Relaxed structures: amorphous SiO2/HfO2 with an oxide layer of 50% Na and 50% W

Each slab has the added oxide between SiO2 below and HfO2 above. Learned potentials melted, quenched and relaxed it. DFT then relaxed only its middle, for up to 12 steps.

A slab (Hf24Na4O110Si24W4), relaxed in r2SCAN:
166
Lattice="10.5 0 0 0 10.5 0 0 0 29" pbc="T T F"
O 3.696 0.195 5.051
O 1.957 2.213 5.089
O 0.95 10.071 5.138
O 6.264 9.827 5.252
O 7.103 7.134 5.425
O 8.821 9.131 5.434
Si 2.177 0.62 5.511
O 6.562 4.452 5.519
O 9.173 5.46 5.515
O 1.336 4.87 5.605
O 0.394 7.495 5.766
Si 5.102 0.3 5.908
O 3.919 3.954 5.864
Si 7.304 8.705 5.879
Si 10.387 9.056 5.922
O 5.554 1.892 6.027
Si 2.313 3.588 5.955
Si 7.601 5.665 5.962
Si 0.138 5.901 6.116
Si 5.445 3.518 6.322
O 2.238 0.575 7.12
O 4.855 10.169 7.392
O 2.057 3.175 7.503
O 6.982 8.707 7.493
O 10.259 9.547 7.465
O 7.612 5.646 7.584
O 0.058 5.784 7.73
O 5.776 3.847 7.912
Si 1.889 1.726 8.187
O 4.657 7.613 8.297
Si 5.565 8.991 8.258
O 0.335 1.472 8.584
O 3.665 5.085 8.559
Na 10.161 3.567 8.663
Si 6.919 4.729 8.716
Si 10.296 10.442 8.793
O 8.001 3.649 9.199
Si 4.603 6.286 9.227
O 2.96 1.502 9.324
Si 0.427 6.142 9.391
O 8.84 0.103 9.498
O 6.093 5.784 9.597
O 1.381 4.86 9.842
O 1.308 7.446 9.782
O 5.675 9.473 9.787
O 0.87 10.017 9.905
Si 2.998 4.746 10.036
O 9.578 6.1 10.27
O 3.758 6.09 10.647
Si 8.38 3.388 10.808
O 3.398 8.733 10.842
Si 3.24 1.72 10.895
O 3.299 3.389 10.914
O 9.928 3.304 10.98
Si 8.478 0.531 11.053
O 7.702 1.954 11.164
Si 2.021 7.958 11.214
Si 4.786 9.568 11.176
O 4.417 0.704 11.325
O 7.622 4.705 11.387
Si 0.869 0.022 11.472
Si 8.512 6.083 11.584
O 7.772 7.474 11.648
O 1.901 1.268 11.717
O 9.918 0.598 11.857
O 7.583 10.037 11.86
O 1.254 9.107 12.128
O 1.843 6.665 12.196
Na 1.003 3.93 12.312
O 5.47 8.895 12.442
O 9.109 5.707 13.065
W 7.336 8.732 13.263
O 4.456 3.815 13.625
Si 1.806 6.492 13.821
O 9.05 8.921 13.764
Na 9.45 1.686 13.972
O 7.125 7.062 14.132
O 1.24 5.043 14.247
Si 8.05 5.724 14.349
O 3.332 6.724 14.333
O 7.121 4.35 14.41
O 0.71 7.54 14.408
O 6.76 9.826 14.596
O 0.482 0.206 14.703
W 5.362 3.835 15.062
W 0.12 9.096 15.308
O 5.703 2.107 15.464
O 8.988 5.816 15.635
O 5.581 5.694 15.732
O 8.546 1.526 15.923
Hf 0.326 5.271 16.114
W 4.044 6.601 16.102
Hf 6.89 0.628 16.258
O 3.934 4.033 16.345
O 4.653 8.22 16.265
O 2.133 6.347 16.517
O 1.438 8.948 16.477
O 9.258 8.896 16.486
Na 1.732 1.49 16.626
O 10.493 3.465 16.567
O 6.539 9.725 17.689
Hf 9.12 2.426 17.787
O 0.002 1.073 17.935
O 0.032 6.378 17.884
O 7.204 1.691 18.008
O 4.007 6.467 17.984
O 3.61 1.802 18.131
O 7.192 6.959 18.089
Hf 1.943 7.623 18.275
Hf 3.777 3.729 18.376
Hf 9.004 7.881 18.384
Hf 5.39 8.126 18.545
O 3.368 9.027 18.625
O 1.853 4.19 18.909
O 5.637 4.249 18.877
O 0.422 8.793 18.854
O 8.986 4.174 18.953
Hf 7.064 5.444 19.536
O 8.593 9.444 19.491
Hf 10.488 0.092 19.634
Hf 3.736 0.336 19.597
Hf 7.023 0.338 19.557
Hf 0.245 5.171 19.618
O 5.45 9.502 19.935
O 8.894 1.437 20.002
O 8.979 6.599 20.02
O 1.665 6.685 19.99
O 1.846 0.924 20.064
O 5.367 1.489 20.102
O 5.642 6.785 20.061
O 0.135 0.184 21.702
O 3.632 0.184 21.701
O 7.137 0.185 21.701
O 0.137 5.434 21.7
O 3.64 5.435 21.701
O 7.141 5.435 21.698
O 0.14 2.712 21.899
O 3.64 2.712 21.901
O 7.142 2.713 21.898
O 0.14 7.962 21.895
O 3.639 7.963 21.895
O 7.138 7.962 21.893
Hf 1.889 1.6 22.187
Hf 5.392 1.602 22.186
Hf 8.89 1.6 22.187
Hf 1.89 6.851 22.183
Hf 5.389 6.851 22.181
Hf 8.889 6.85 22.18
Hf 0.14 4.186 23.287
Hf 3.641 4.186 23.288
Hf 7.142 4.19 23.285
Hf 0.137 9.437 23.286
Hf 3.638 9.438 23.286
Hf 7.138 9.435 23.285
O 1.887 0.232 23.66
O 5.386 0.233 23.657
O 8.887 0.233 23.662
O 1.889 3.04 23.715
O 5.393 3.042 23.712
O 8.89 3.043 23.712
O 1.89 5.482 23.656
O 5.392 5.483 23.655
O 8.889 5.486 23.658
O 1.888 8.291 23.708
O 5.389 8.291 23.709
O 8.886 8.292 23.705

A slab (Hf24Na4O110Si24W4), relaxed in r2SCAN:
166
Lattice="10.5 0 0 0 10.5 0 0 0 30" pbc="T T F"
O 8.274 3.358 5.475
O 6.327 1.685 5.556
O 5.627 4.313 5.791
O 10.084 5.055 5.884
O 4.597 10.316 5.917
O 1.891 0.118 6.015
Si 6.782 3.162 6.047
O 0.167 2.249 6.19
Si 9.652 3.538 6.331
O 1.067 7.062 6.337
O 9.786 10.264 6.316
O 9.02 7.674 6.357
O 7.184 9.766 6.419
Si 5.993 0.391 6.484
O 3.303 5.57 6.632
O 3.271 8.268 6.556
Si 3.222 9.884 6.637
Si 0.534 0.724 6.719
Si 10.114 6.482 6.695
Si 8.67 9.215 6.847
Si 2.508 6.942 7.049
Si 4.653 4.762 7.056
O 6.888 3.154 7.675
O 4.352 3.371 7.893
O 9.363 3.619 7.914
O 5.704 0.952 8.008
O 5.41 5.811 8.022
O 3.261 10.345 8.189
O 0.81 0.624 8.348
O 9.987 6.098 8.287
Si 5.638 2.513 8.481
O 8.748 9.251 8.469
O 2.224 7.022 8.641
Si 9.175 4.836 8.953
O 6.569 7.898 8.966
Si 2.168 0.381 9.238
O 7.698 5.417 9.217
Si 6.348 6.304 9.222
Na 2.811 3.693 9.548
Si 7.685 8.909 9.623
O 5.73 2.783 10.035
O 2.591 1.638 10.106
O 7.122 10.352 10.143
Si 1.972 6.695 10.242
O 2.123 9.646 10.344
O 9.593 4.262 10.387
O 1.415 5.178 10.398
O 5.807 5.956 10.679
O 4.635 10.271 10.668
O 3.469 6.662 10.873
O 8.234 8.152 10.95
O 1.065 7.505 11.347
Si 6.061 0.008 11.354
Si 0.341 4.362 11.403
O 1.066 2.933 11.545
Si 3.27 9.902 11.456
Si 5.358 2.809 11.617
O 3.784 3.122 11.736
Si 2.438 2.248 12.104
O 5.937 1.404 12.186
Si 6.282 5.549 12.168
O 2.86 0.642 12.435
O 6.082 3.974 12.406
Si 3.837 7.084 12.397
O 3.792 8.696 12.399
Si 8.011 8.835 12.428
O 7.764 5.865 12.542
O 6.472 9.408 12.474
O 9.075 10.024 12.608
O 10.468 5.013 12.802
O 5.157 6.412 13.035
Si 1.303 7.69 12.975
O 2.577 6.722 13.364
O 1.396 9.274 13.354
O 2.244 2.487 13.738
O 8.279 7.982 13.775
O 0.087 7.313 13.949
Hf 9.048 5.892 14.058
Hf 9.946 9.363 14.283
Hf 2.027 0.652 14.575
O 8.319 4.026 14.628
O 10.482 0.733 14.696
Na 5.781 0.254 14.835
Na 1.848 4.567 14.96
Na 5.087 6.746 15.491
O 3.615 10.492 15.529
O 4.149 4.604 15.739
O 6.295 8.743 15.689
O 10.042 5.126 15.926
O 7.774 6.496 15.86
O 8.763 9.699 15.938
O 0.996 9.347 15.991
O 1.464 6.729 16.238
O 5.136 1.933 16.334
W 8.614 3.869 16.422
O 1.703 1.447 16.51
W 7.725 8.209 16.554
O 9.293 2.256 16.693
O 6.859 3.69 16.759
Hf 10.435 0.518 16.859
O 3.825 7.929 16.919
W 4.886 3.633 16.991
W 2.127 8.19 17.118
Hf 3.615 0.831 17.369
O 9.462 7.782 17.529
Hf 0.155 6.064 17.755
O 3.56 2.874 18.051
O 9.022 4.65 18.157
O 7.114 8.443 18.235
O 2.235 9.893 18.162
O 5.324 4.807 18.315
O 1.372 4.614 18.352
O 9.711 10.33 18.53
O 4.96 10.416 18.49
O 1.52 7.465 18.654
Hf 9.12 8.703 19.536
O 1.953 1.526 19.699
Hf 2.04 3.486 19.788
O 9.611 6.663 19.768
O 5.245 7.123 19.815
Hf 5.545 9.065 19.817
Hf 1.941 10.134 20.222
Hf 9.077 4.882 20.267
Hf 5.376 5.27 20.261
O 3.748 4.129 20.632
O 7.18 4.372 20.599
O 7.41 9.116 20.623
O 0.207 3.826 20.676
O 0.258 9.163 20.668
O 3.685 9.295 20.684
O 1.994 0.035 22.35
O 5.496 0.039 22.352
O 8.986 0.039 22.351
O 1.995 5.286 22.355
O 5.496 5.29 22.356
O 8.987 5.291 22.357
O 1.998 2.76 22.546
O 8.997 2.763 22.549
O 1.997 8.009 22.548
O 8.996 8.012 22.549
O 5.5 2.762 22.551
O 5.497 8.011 22.552
Hf 0.248 3.875 22.837
Hf 3.748 3.875 22.837
Hf 7.247 3.88 22.84
Hf 0.248 9.123 22.833
Hf 3.749 9.124 22.834
Hf 7.247 9.129 22.837
Hf 1.998 1.288 23.933
Hf 5.498 1.289 23.937
Hf 8.996 1.29 23.936
Hf 1.997 6.538 23.938
Hf 5.498 6.54 23.941
Hf 8.996 6.541 23.941
O 0.246 5.245 24.308
O 3.747 5.244 24.311
O 7.245 5.246 24.319
O 0.245 10.494 24.303
O 3.747 10.493 24.305
O 7.245 10.495 24.313
O 0.249 2.435 24.362
O 3.747 2.434 24.363
O 7.248 2.437 24.364
O 0.248 7.686 24.363
O 3.747 7.686 24.365
O 7.249 7.688 24.366

A slab (Hf24Na4O110Si24W4), relaxed in r2SCAN:
166
Lattice="10.5 0 0 0 10.5 0 0 0 30" pbc="T T F"
O 10.432 10.447 5.34
O 2.629 0.649 5.441
O 0.204 5.222 5.438
O 7.85 9.579 5.463
O 0.784 2.546 5.619
O 2.8 4.302 5.558
O 8.093 5.905 5.629
O 5.471 4.987 5.67
O 6.049 7.687 5.822
O 9.876 7.841 5.792
O 5.212 10.276 5.837
Si 1.084 0.961 5.922
Si 1.238 4.073 6.019
Si 9.383 9.387 6.033
Si 6.55 6.152 6.136
Si 9.622 6.257 6.139
O 4.524 2.376 6.153
Si 6.425 9.243 6.221
Si 4.026 0.804 6.309
Si 4.257 4.004 6.253
O 1.032 0.646 7.509
O 1.184 4.244 7.631
O 9.28 9.691 7.638
O 6.723 6.075 7.731
O 3.598 0.367 7.843
O 4.113 4.438 7.81
O 9.85 6.064 7.757
O 6.734 9.429 7.823
Si 2.177 0.593 8.632
Si 8.024 10.09 8.587
O 7.815 1.216 8.677
Si 0.467 5.274 8.651
O 5.628 2.714 8.957
Si 4.698 4.026 9.241
Si 7.139 5.4 9.156
O 7.819 3.885 9.252
O 1.643 6.287 9.265
Si 7.107 2.411 9.533
O 2.287 1.865 9.579
O 1.969 9.825 9.6
O 5.677 5.162 9.822
O 10.274 4.684 9.969
O 8.006 6.507 9.969
O 8.042 9.306 9.973
O 3.537 3.897 10.371
Si 7.612 7.905 10.696
Si 2.131 6.638 10.787
Si 2.495 2.763 10.886
O 6.035 7.889 10.904
O 6.896 1.894 11.063
O 3.703 6.765 11.069
Si 1.412 9.588 11.088
O 10.354 10.015 11.12
O 1.033 3.077 11.436
O 1.496 8.016 11.378
Si 0.228 4.493 11.546
O 1.464 5.566 11.804
Si 5.111 6.965 11.899
O 8.531 8.123 12.03
O 3.231 2.199 12.225
Si 9.28 9.563 12.236
O 2.217 10.391 12.233
Si 6.924 1.081 12.505
O 5.779 5.681 12.482
O 8.344 0.3 12.568
O 9.687 4.563 12.698
O 5.778 0.025 12.874
Na 4.738 3.809 12.88
Na 7.617 4.832 13.138
O 4.882 8.025 13.151
Si 2.552 1.114 13.262
O 7.028 2.352 13.55
O 10.233 9.254 13.553
Na 1.86 6.917 13.856
O 3.795 0.746 14.227
O 1.346 1.54 14.212
O 3.353 5.079 14.184
W 4.508 9.499 14.195
O 2.927 8.858 14.546
Na 10.131 4.504 14.933
O 9.222 2.054 15.14
Si 7.633 2.372 15.1
O 10.202 6.911 15.194
W 9.747 8.601 15.196
O 8.051 8.746 15.264
O 7.471 3.953 15.521
O 5.294 9.386 15.8
O 6.786 1.276 15.904
W 3.487 4.985 15.923
Hf 0.423 1.429 15.988
O 3.432 3.207 16.141
O 5.151 5.589 16.278
O 2.079 6.132 16.258
O 0.112 9.796 16.32
O 0.855 3.203 16.866
Hf 6.974 5.1 17.13
Hf 6.007 0.119 17.308
O 7.873 6.799 17.423
O 1.842 0.861 17.5
O 9.669 1.356 17.78
O 4.592 1.52 17.893
Hf 2.907 2.587 18.119
O 3.083 4.785 18.133
O 7.685 9.59 18.082
O 8.422 4.1 18.199
Hf 1.596 6.478 18.25
O 2.553 8.373 18.157
O 10.47 7.861 18.255
O 7.017 1.585 18.488
Hf 1.106 9.712 18.462
Hf 10.402 3.387 18.632
O 0.161 5.293 18.817
O 6.036 4.675 18.876
Hf 8.546 7.888 18.864
W 8.612 0.827 19.229
O 4.805 6.975 19.245
O 5.041 10.053 19.272
O 9.751 9.897 19.583
O 1.483 2.809 19.672
Hf 5.466 1.647 19.912
O 4.032 3.038 19.9
Hf 4.176 5.207 19.88
Hf 3.86 8.557 19.892
O 9.096 2.4 20.068
Hf 7.68 4.355 20.054
O 2.437 6.48 20.107
O 2.063 9.888 20.166
O 7.839 6.483 20.337
O 7.376 0.145 20.421
O 6.659 2.969 20.899
O 5.316 8.459 21.544
O 5.372 5.235 21.634
O 0.339 4.746 21.831
O 0.367 1.152 21.927
O 5.585 1.284 21.941
O 2.85 4.787 21.944
O 0.319 8.134 21.877
O 2.773 8.249 21.884
O 2.79 1.131 22.03
Hf 1.95 2.995 22.171
O 8.045 4.488 22.233
Hf 1.743 6.45 22.19
Hf 6.777 9.944 22.177
Hf 1.661 9.946 22.254
Hf 6.986 6.314 22.361
O 8.021 8.34 22.404
O 8.096 0.856 22.829
Hf 6.897 2.793 23.319
Hf 4.26 8.222 23.299
Hf 9.624 4.674 23.417
Hf 4.379 4.923 23.453
Hf 9.682 8.015 23.455
Hf 4.312 1.036 23.551
Hf 9.857 1.336 23.55
O 3.536 3 23.622
O 0.62 2.999 23.697
O 5.608 6.752 23.735
O 5.555 9.759 23.747
O 0.43 6.426 23.759
O 3.116 6.54 23.788
O 8.49 6.366 23.878
O 0.028 9.91 23.903
O 3.005 9.883 23.86
O 6.068 4.279 24.239
O 8.707 2.946 24.259
O 5.838 1.726 24.559

A slab (Hf24Na4O110Si24W4), relaxed in r2SCAN:
166
Lattice="10.5 0 0 0 10.5 0 0 0 30" pbc="T T F"
O 8.019 7.15 5.453
O 6.321 9.27 5.559
O 5.318 6.712 5.705
O 4.869 4.063 5.846
O 8.17 0.663 5.908
Si 6.573 7.713 6.031
O 5.598 1.404 6.08
O 0.346 6.641 6.1
Si 6.651 0.181 6.345
O 3.066 2.214 6.258
Si 4.449 5.534 6.446
O 2.818 5.676 6.352
O 0.367 1.914 6.497
Si 9.285 6.987 6.492
Si 4.62 2.615 6.578
O 8.524 3.012 6.678
Si 9.27 1.555 6.774
O 1.88 10.378 6.824
Si 1.857 1.486 7.055
Si 1.638 6.504 7.102
O 9.398 8.479 7.144
O 8.886 5.684 7.374
O 2.342 7.92 7.422
O 6.735 7.722 7.651
Si 8.494 4.187 7.79
O 6.513 10.289 7.943
O 4.791 5.529 8.041
O 9.37 0.597 8.097
Si 1.972 9.331 8.057
O 4.869 2.918 8.18
Si 9.541 9.507 8.4
O 7.057 4.287 8.491
O 2.27 1.735 8.643
O 1.124 5.967 8.569
O 9.59 3.572 8.818
Si 5.484 4.293 8.835
Si 6.81 8.898 8.761
O 0.569 9.319 8.893
O 3.149 9.835 9.049
O 8.338 9.042 9.387
Si 2.994 0.814 9.758
O 5.853 8.503 9.97
Si 1.304 5.437 10.125
O 4.458 1.189 10.303
O 1.895 3.932 10.43
O 5.367 4.37 10.42
Si 9.438 3.901 10.452
O 10.246 5.336 10.682
O 1.901 1.146 10.922
O 2.11 6.522 11.017
O 7.964 4.083 11.067
O 10.233 2.712 11.198
Si 1.348 2.634 11.326
Si 5.435 8.7 11.527
Si 6.423 3.944 11.601
O 3.814 8.526 11.601
Si 5.158 1.132 11.783
O 6.175 2.378 11.922
O 5.899 10.2 11.93
Si 2.88 7.344 12.222
Na 9.963 7.191 12.295
O 6.108 7.583 12.482
O 3.969 1.169 12.836
O 6.106 4.952 12.796
O 1.798 2.714 12.873
O 1.637 8.041 13.029
O 3.87 6.406 13.1
Si 5.504 6.347 13.415
Si 2.595 1.484 13.605
O 1.687 0.154 13.689
O 9.303 6.63 14.268
Si 1.465 9.142 14.271
O 8.721 1.005 14.619
O 5.991 1.688 14.891
O 5.949 6.472 14.941
O 10.473 9.034 14.885
O 3.09 2.046 15.035
O 7.85 4.024 15.041
O 2.565 8.809 15.38
O 4.738 4.256 15.517
W 8.018 2.304 15.684
W 4.72 2.514 15.857
W 9.421 7.292 15.871
O 8.48 8.848 16.243
Hf 6.572 5.048 16.345
Hf 9.598 0.024 16.365
O 9.539 2.412 16.593
O 0.462 6.855 16.643
O 4.31 10.317 16.572
O 1.169 0.217 16.66
O 8.188 6.271 16.799
O 7.675 0.794 16.923
O 6.531 3.037 16.872
Na 6.34 9.363 16.855
W 2.709 9.787 17.065
O 4.094 2.331 17.511
O 2.531 8.303 18.058
O 6.302 5.244 18.406
O 9.557 0.029 18.475
O 2.835 0.284 18.746
O 2.441 5.578 18.665
Na 4.356 6.83 18.712
O 6.414 7.906 18.651
O 9.564 7.95 18.69
Na 0.756 1.546 18.834
O 9.743 5.424 18.836
Hf 0.825 6.731 18.841
O 6.036 0.053 18.9
Hf 7.851 1.224 18.989
Hf 7.978 6.728 19.106
Hf 4.61 1.467 19.309
O 9.03 2.678 19.458
O 6.386 2.482 19.68
O 1.121 3.219 20.122
O 4.107 3.195 20.136
O 1.032 8.212 20.235
Hf 5.951 4.355 20.28
Hf 2.601 4.511 20.327
Hf 6.156 9.09 20.309
Hf 9.725 9.359 20.268
Hf 9.882 4.148 20.36
O 4.29 8.376 20.36
Hf 2.622 9.466 20.396
O 7.984 0.165 20.708
O 7.8 5.308 20.699
O 7.973 8.076 20.66
O 0.825 0.155 20.803
O 4.441 5.585 20.808
O 0.881 5.692 20.819
O 4.256 0.372 20.895
O 2.626 4.351 22.458
O 6.121 4.352 22.46
O 9.631 4.355 22.46
O 2.621 9.602 22.452
O 6.131 9.603 22.453
O 9.626 9.604 22.453
O 2.63 1.63 22.641
O 6.124 1.631 22.646
O 9.627 1.63 22.646
O 6.126 6.878 22.648
O 9.624 6.879 22.648
O 2.627 6.876 22.65
Hf 0.878 0.511 22.933
Hf 4.376 0.513 22.931
Hf 7.876 0.513 22.934
Hf 0.875 5.76 22.943
Hf 4.376 5.759 22.943
Hf 7.875 5.763 22.94
Hf 2.628 3.095 24.039
Hf 6.125 3.095 24.041
Hf 9.629 3.095 24.039
Hf 2.626 8.346 24.037
Hf 6.127 8.347 24.037
Hf 9.626 8.35 24.038
O 0.88 4.388 24.417
O 4.372 4.386 24.416
O 7.876 4.389 24.411
O 0.875 9.64 24.408
O 4.373 9.636 24.399
O 7.878 9.642 24.409
O 0.879 1.946 24.459
O 4.376 1.943 24.466
O 7.876 1.949 24.462
O 0.874 7.198 24.465
O 4.378 7.196 24.469
O 7.874 7.199 24.466

A slab (Hf24Na4O110Si24W4), relaxed in r2SCAN:
166
Lattice="10.5 0 0 0 10.5 0 0 0 30" pbc="T T F"
O 5.676 0.878 5.443
O 5.989 3.707 5.575
O 4.788 8.552 5.658
O 7.83 5.786 5.85
O 5.156 6.067 6.205
Si 5.959 2.256 6.325
O -0.001 6.681 6.297
O 2.629 6.923 6.337
Si 5.198 10.013 6.262
Si 6.423 5.077 6.351
Si 4.192 7.309 6.565
O 2.158 2.069 6.719
O 1.403 4.589 6.714
Si 8.938 6.659 6.705
O 8.448 8.192 6.698
O 8.978 0.225 6.933
O 7.445 2.252 6.948
O 3.774 10.405 6.931
Si 1.363 6.176 7.037
O 10.113 2.678 7.241
O 6.44 9.789 7.283
O 4.737 2.256 7.425
Si 1.163 3.161 7.401
Si 3.377 1.341 7.515
Si 8.837 1.728 7.545
Si 8.029 9.513 7.491
O 6.666 4.734 7.945
O 8.926 6.031 8.215
O 4.245 7.67 8.162
O 1.363 6.406 8.665
O 6.693 7.176 8.786
Si 7.486 5.762 8.899
O 2.813 1.052 9.012
O 1.645 3.34 8.956
O 8.263 9.516 9.101
O 8.643 1.626 9.153
Si 5.213 7.354 9.403
Si 2.357 2.287 9.961
Si 8.409 0.289 10.097
O 4.941 5.992 10.214
Si 1.298 6.579 10.282
O 7.675 5.39 10.47
O 5.242 8.571 10.462
O 3.654 3.015 10.58
O 8.98 7.607 10.819
O 0.929 8.098 10.82
O 0.26 5.511 10.947
O 9.749 10.266 10.913
O 7.15 0.536 11.053
O 2.614 6.08 11.07
O 1.409 1.853 11.211
Si 10.011 8.726 11.373
Si 4.115 5.938 11.612
Si 8.125 6.481 11.601
Si 5.574 8.269 12.028
O 5.48 1.972 12.123
Si 4.274 3.021 12.084
O 6.917 7.36 12.226
O 4.571 4.599 12.387
Si 0.066 5.216 12.524
O 4.4 7.255 12.539
Si 6.43 0.638 12.611
Si 1.467 2.365 12.76
O 0.381 3.637 12.827
O 9.007 5.678 12.751
O 5.583 9.696 12.772
O 9.739 8.726 12.99
O 3.012 2.702 13.107
O 7.986 0.277 13.263
Na 9.163 2.173 13.335
O 1.065 6.05 13.567
O 0.849 1.303 13.801
Si 8.794 9.591 14.013
O 5.932 1.137 14.226
O 6.53 6.111 14.676
O 7.93 3.074 14.879
O 7.686 8.708 14.876
O 9.791 10.24 15.098
O 2.178 9.581 15.195
W 1.711 5.862 15.328
Na 4.461 10.016 15.299
W 1.104 0.417 15.566
W 6.544 2.21 15.604
O 3.456 5.965 15.694
O 1.034 4.349 15.771
W 6.858 7.276 15.848
O 5.51 3.568 16.003
O 2.149 1.724 16.122
Na 9.217 4.472 16.214
O 5.167 7.96 16.271
O 0.982 7.005 16.432
O 8.532 6.746 16.49
O 5.313 1.083 16.756
O 7.832 1.463 16.862
Na 8.808 9.788 17.005
O 0.467 0.257 17.369
O 6.38 6.2 17.59
Hf 4.341 6.572 17.595
O 2.653 5.484 18.12
O 7.163 8.592 18.169
Hf 4.792 1.875 18.41
O 3.018 2.961 18.42
O 10.028 5.546 18.357
O 3.023 7.997 18.373
O 10.037 2.696 18.524
O 6.509 3.236 18.464
Hf 8.339 6.92 18.53
O 10.047 8.161 18.468
Hf 1.442 1.652 18.604
Hf 1.185 6.797 18.664
O 3.372 0.466 18.821
Hf 8.077 1.879 18.756
O 6.239 0.821 19.43
O 8.663 0.116 19.478
O 4.723 5.592 19.572
Hf 10.034 4.237 19.926
Hf 2.989 4.355 19.876
O 8.078 5.497 19.939
Hf 3.019 9.347 19.884
Hf 6.72 9.46 19.874
O 1.188 0.181 19.973
Hf 6.346 4.464 19.998
Hf 10.129 9.418 20.022
O 1.243 5.472 20.222
O 4.878 8.65 20.342
O 1.306 2.94 20.366
O 4.738 3.09 20.438
O 1.34 8.134 20.392
O 8.29 3.028 20.474
O 8.331 8.197 20.466
O 3.054 4.175 22.079
O 6.551 4.178 22.078
O 10.045 4.179 22.079
O 3.053 9.425 22.079
O 6.552 9.429 22.08
O 10.045 9.43 22.081
O 3.057 1.649 22.271
O 6.557 1.652 22.276
O 10.057 1.654 22.276
O 3.058 6.9 22.272
O 6.558 6.903 22.277
O 10.056 6.904 22.276
Hf 1.307 2.766 22.563
Hf 4.807 2.767 22.563
Hf 8.306 2.769 22.566
Hf 1.308 8.016 22.564
Hf 4.808 8.017 22.564
Hf 8.306 8.019 22.568
Hf 3.057 0.18 23.663
Hf 6.557 0.181 23.666
Hf 10.056 0.183 23.665
Hf 3.057 5.429 23.661
Hf 6.557 5.43 23.665
Hf 10.056 5.433 23.664
O 1.304 4.137 24.031
O 4.807 4.136 24.035
O 8.302 4.139 24.038
O 1.304 9.387 24.033
O 4.808 9.387 24.036
O 8.302 9.39 24.04
O 1.31 1.328 24.089
O 4.805 1.328 24.09
O 8.308 1.331 24.091
O 1.309 6.577 24.089
O 4.806 6.578 24.09
O 8.308 6.581 24.092
